Relaxed surfaces of In2FeAlO6 (P-6m2)

Miller indices refer to the conventional cell with roughly a = 3.3 Å, c = 12.2 Å. A slab's termination, or an adsorbate's site, needn't be the most stable one. Unless it was free, the lattice is the bulk crystal's, which may come from another functional.

A (10-10) slab (8 Al, 8 Fe, 16 In and 48 O atoms), relaxed in r2SCAN+U with the first 28 atoms held:
80
Lattice="6.5998 0 0 0 12.0346 0 0 0 24.821" pbc="T T F"
O 3.281 0 10.978
O 6.581 0 10.978
In 3.298 3.088 10.981
In 6.598 3.088 10.981
O 0 6.017 10.981
O 3.3 6.017 10.981
In 3.298 8.947 10.981
In 6.598 8.947 10.981
O 1.65 4.151 11.934
O 4.95 4.151 11.934
Al 1.65 6.017 11.934
Al 4.95 6.017 11.934
O 1.65 7.884 11.934
O 4.95 7.884 11.934
Fe 3.299 0 12.896
Fe 6.599 0 12.896
O 0.005 2.02 12.887
O 3.305 2.02 12.887
O 0.005 10.015 12.887
O 3.305 10.015 12.887
O 1.669 0 13.836
O 4.969 0 13.836
In 1.652 3.088 13.84
In 4.951 3.088 13.84
O 1.65 6.017 13.84
O 4.95 6.017 13.84
In 1.652 8.947 13.84
In 4.951 8.947 13.84
O 0.012 1.909 7.093
O 3.312 1.909 7.093
O 0.012 10.126 7.093
O 3.312 10.126 7.093
Fe 0.005 0 7.297
Fe 3.305 0 7.297
In 1.655 2.929 8.109
In 4.955 2.929 8.109
In 1.655 9.105 8.109
In 4.955 9.105 8.109
O 1.675 0 8.189
O 4.975 0 8.189
O 1.65 6.017 8.449
O 4.95 6.017 8.449
O 0.001 4.006 8.973
O 3.301 4.006 8.973
O 0.001 8.029 8.973
O 3.301 8.029 8.973
Al 0.001 6.017 9.07
Al 3.3 6.017 9.07
Fe 1.647 0 10.111
Fe 4.947 0 10.111
O 1.645 1.991 10.07
O 4.944 1.991 10.07
O 1.645 10.044 10.07
O 4.944 10.044 10.07
Al 0 6.017 14.639
Al 3.3 6.017 14.639
O 0.001 4.167 14.728
O 3.3 4.167 14.728
O 0.001 7.868 14.728
O 3.3 7.868 14.728
Fe 1.651 0 15.881
Fe 4.951 0 15.881
O 1.651 2.153 15.876
O 4.951 2.153 15.876
O 1.651 9.882 15.876
O 4.951 9.882 15.876
O 0.001 6.017 16.484
O 3.301 6.017 16.484
O 0.003 0 16.682
O 3.303 0 16.682
In 0.001 3.246 16.713
In 3.301 3.246 16.713
In 0.001 8.789 16.713
In 3.301 8.789 16.713
Al 1.651 6.017 17.268
Al 4.951 6.017 17.268
O 1.651 4.292 17.69
O 4.951 4.292 17.69
O 1.651 7.742 17.69
O 4.951 7.742 17.69

A (11-20) slab (8 Al, 8 Fe, 16 In and 48 O atoms), relaxed in r2SCAN+U:
80
Lattice="5.7168 0 0 0 12.0346 0 0 0 25.8997" pbc="T T F"
O 2.586 0 7.087
O 4.516 2.011 7.083
O 1.047 4.249 7.106
O 1.047 7.786 7.106
O 4.516 10.024 7.083
Fe 4.378 0 7.21
In 2.861 3.245 7.295
In 2.861 8.79 7.295
O 2.99 6.017 7.445
Al 1.24 6.017 7.512
Fe 1.781 0 8.724
O 5.566 0 8.694
In 5.714 3.033 8.691
In 5.714 9.002 8.691
O 1.869 2.048 8.792
O 1.869 9.986 8.792
O 3.913 4.134 8.923
O 0.091 6.017 8.926
Al 3.937 6.017 8.943
O 3.913 7.9 8.923
O 2.783 0 10.422
O 4.784 2.002 10.434
O 4.784 10.033 10.434
Fe 4.716 0 10.45
In 2.877 3.05 10.515
O 1.006 4.135 10.459
Al 1.031 6.017 10.543
O 2.924 6.017 10.537
O 1.006 7.9 10.459
In 2.877 8.984 10.515
Fe 1.897 0 12.108
O 5.69 0 12.088
O 1.933 2.004 12.15
In 0.03 3.076 12.087
O 3.856 4.139 12.149
O 0.047 6.017 12.132
Al 3.865 6.017 12.147
O 3.856 7.896 12.149
In 0.03 8.959 12.087
O 1.933 10.031 12.15
O 2.831 0 13.812
Fe 4.755 0 13.791
O 4.792 2.004 13.75
In 2.889 3.076 13.813
O 0.998 4.139 13.751
Al 1.007 6.017 13.753
O 2.905 6.017 13.767
O 0.998 7.896 13.751
In 2.889 8.959 13.813
O 4.792 10.031 13.75
Fe 1.858 0 15.449
In 0.019 3.05 15.385
O 3.864 4.135 15.441
O 0.066 6.017 15.362
Al 3.889 6.017 15.357
O 3.864 7.9 15.441
In 0.019 8.984 15.385
O 5.642 0 15.478
O 1.925 2.002 15.465
O 1.925 10.033 15.465
O 1.054 4.134 16.976
Al 1.078 6.017 16.956
O 2.95 6.017 16.974
O 1.054 7.9 16.976
O 4.728 2.048 17.108
O 4.728 9.986 17.108
O 2.708 0 17.206
Fe 4.64 0 17.176
In 2.856 3.033 17.209
In 2.856 9.002 17.209
Al 4.099 6.017 18.388
O 0.131 6.017 18.455
In 0.003 3.245 18.605
In 0.003 8.79 18.605
Fe 1.52 0 18.69
O 5.444 0 18.813
O 1.658 2.011 18.817
O 3.905 4.249 18.793
O 3.905 7.786 18.793
O 1.658 10.024 18.817

A (21-30) slab (12 Al, 12 Fe, 24 In and 72 O atoms), relaxed in r2SCAN+U with the first 46 atoms held:
120
Lattice="8.7315 0 0 0 12.0346 0 0 0 26.9496" pbc="T T F"
Fe 3.735 0 11.137
O 3.745 2.02 11.134
O 3.745 10.015 11.134
O 5.612 4.151 11.491
Al 5.612 6.017 11.491
O 5.612 7.884 11.491
O 7.471 0 11.836
In 7.482 3.088 11.85
O 7.483 6.017 11.851
In 7.482 8.947 11.85
Fe 0.617 0 12.219
O 0.619 2.02 12.208
O 0.619 10.015 12.208
O 2.493 4.151 12.571
Al 2.493 6.017 12.571
O 2.493 7.884 12.571
O 4.381 0 12.941
In 4.366 3.088 12.932
O 4.364 6.017 12.931
In 4.366 8.947 12.932
Fe 6.229 0 13.298
O 6.239 2.02 13.295
O 6.239 10.015 13.295
O 8.107 4.151 13.652
Al 8.107 6.017 13.652
O 8.107 7.884 13.652
O 1.234 0 13.997
In 1.245 3.088 14.011
O 1.246 6.017 14.012
In 1.245 8.947 14.011
Fe 3.111 0 14.379
O 3.113 2.02 14.368
O 3.113 10.015 14.368
O 4.987 4.151 14.732
Al 4.988 6.017 14.732
O 4.987 7.884 14.732
O 6.875 0 15.102
In 6.86 3.088 15.093
O 6.859 6.017 15.092
In 6.86 8.947 15.093
Fe 8.723 0 15.458
O 0.002 2.02 15.455
O 0.002 10.015 15.455
O 1.869 4.151 15.813
Al 1.869 6.017 15.812
O 1.869 7.884 15.813
O 0.698 4.246 7.116
O 0.698 7.788 7.116
O 2.246 0 7.433
Al 0.866 6.017 7.53
In 2.446 3.179 7.653
In 2.446 8.856 7.653
O 4.146 2.008 7.79
O 2.58 6.017 7.776
O 4.146 10.027 7.79
Fe 3.996 0 7.923
O 6.301 4.288 8.209
O 6.301 7.747 8.209
O 7.991 0 8.544
In 8.105 3.289 8.615
Al 6.392 6.017 8.59
In 8.105 8.746 8.615
O 8.248 6.017 8.784
Fe 1.048 0 8.871
O 1.12 2.106 8.929
O 1.12 9.929 8.929
O 3.171 4.129 9.425
Al 3.193 6.017 9.434
O 3.171 7.906 9.425
O 4.917 0 9.591
In 5.012 3.04 9.569
In 5.012 8.995 9.569
O 5.019 6.017 9.773
Fe 6.854 0 9.958
O 6.866 2.079 9.963
O 6.866 9.956 9.963
O 0.048 4.165 10.485
O 0.048 7.87 10.485
Al 0.088 6.017 10.561
O 1.854 0 10.711
In 1.881 3.024 10.801
O 1.921 6.017 10.817
In 1.881 9.011 10.801
In 3.71 3.086 16.135
O 3.747 6.017 16.148
In 3.71 8.948 16.135
O 3.614 0 16.198
Fe 5.505 0 16.469
O 5.569 1.979 16.476
O 5.569 10.056 16.476
Al 7.455 6.017 16.911
O 7.479 4.076 16.952
O 7.479 7.959 16.952
O 0.622 6.017 17.2
O 0.536 0 17.288
In 0.56 3.069 17.366
In 0.56 8.965 17.366
O 2.424 2.054 17.645
O 2.424 9.981 17.645
Fe 2.365 0 17.691
O 4.467 4.076 17.913
Al 4.509 6.017 17.886
O 4.467 7.959 17.913
O 6.231 6.017 18.155
O 5.973 0 18.325
In 6.179 2.895 18.336
In 6.179 9.139 18.336
Fe 7.887 0 18.586
O 7.963 1.892 18.77
Al 1.538 6.017 18.786
O 7.963 10.142 18.77
O 1.294 4.243 19.146
O 3.249 6.017 19.134
O 1.294 7.791 19.146
In 3.117 3.246 19.294
In 3.117 8.788 19.294
O 2.814 0 19.472
Fe 4.587 0 19.672
O 4.747 2.016 19.827
O 4.747 10.018 19.827

A (0001) slab (4 Al, 4 Fe, 8 In and 24 O atoms, net moment 1.7 μB), relaxed in r2SCAN+U with the first 16 atoms held:
40
Lattice="5.7168 0 0 0 6.5998 0 0 0 24.3548" pbc="T T F"
Al 3.811 0 11.167
O 5.716 0 11.167
O 2.858 1.65 11.167
Al 0.952 1.65 11.167
Al 3.811 3.3 11.167
O 5.716 3.3 11.167
Al 0.952 4.95 11.167
O 2.858 4.95 11.167
O 3.811 0 13.034
O 0.952 1.65 13.034
O 3.811 3.299 13.034
O 0.952 4.95 13.034
In 2.858 1.652 14.097
In 0 3.298 14.097
In 2.858 4.951 14.097
In 0 6.598 14.097
O 1.904 0.01 7.246
O 4.762 1.64 7.246
O 1.904 3.31 7.245
O 4.762 4.94 7.245
In 2.856 1.657 8.182
In 5.714 3.292 8.182
In 2.856 4.958 8.182
In 5.714 6.592 8.182
O 3.81 0 9.329
O 0.951 1.65 9.329
O 3.809 3.301 9.329
O 0.951 4.949 9.329
O 4.765 1.657 15.188
O 1.91 3.314 15.233
O 4.768 4.936 15.233
O 1.906 6.593 15.188
Fe 4.726 1.691 17.215
Fe 1.945 3.298 17.157
Fe 4.803 4.952 17.157
Fe 1.868 6.559 17.215
O 2.812 1.707 17.57
O 0.074 3.351 17.576
O 2.932 4.899 17.576
O 5.671 6.542 17.57
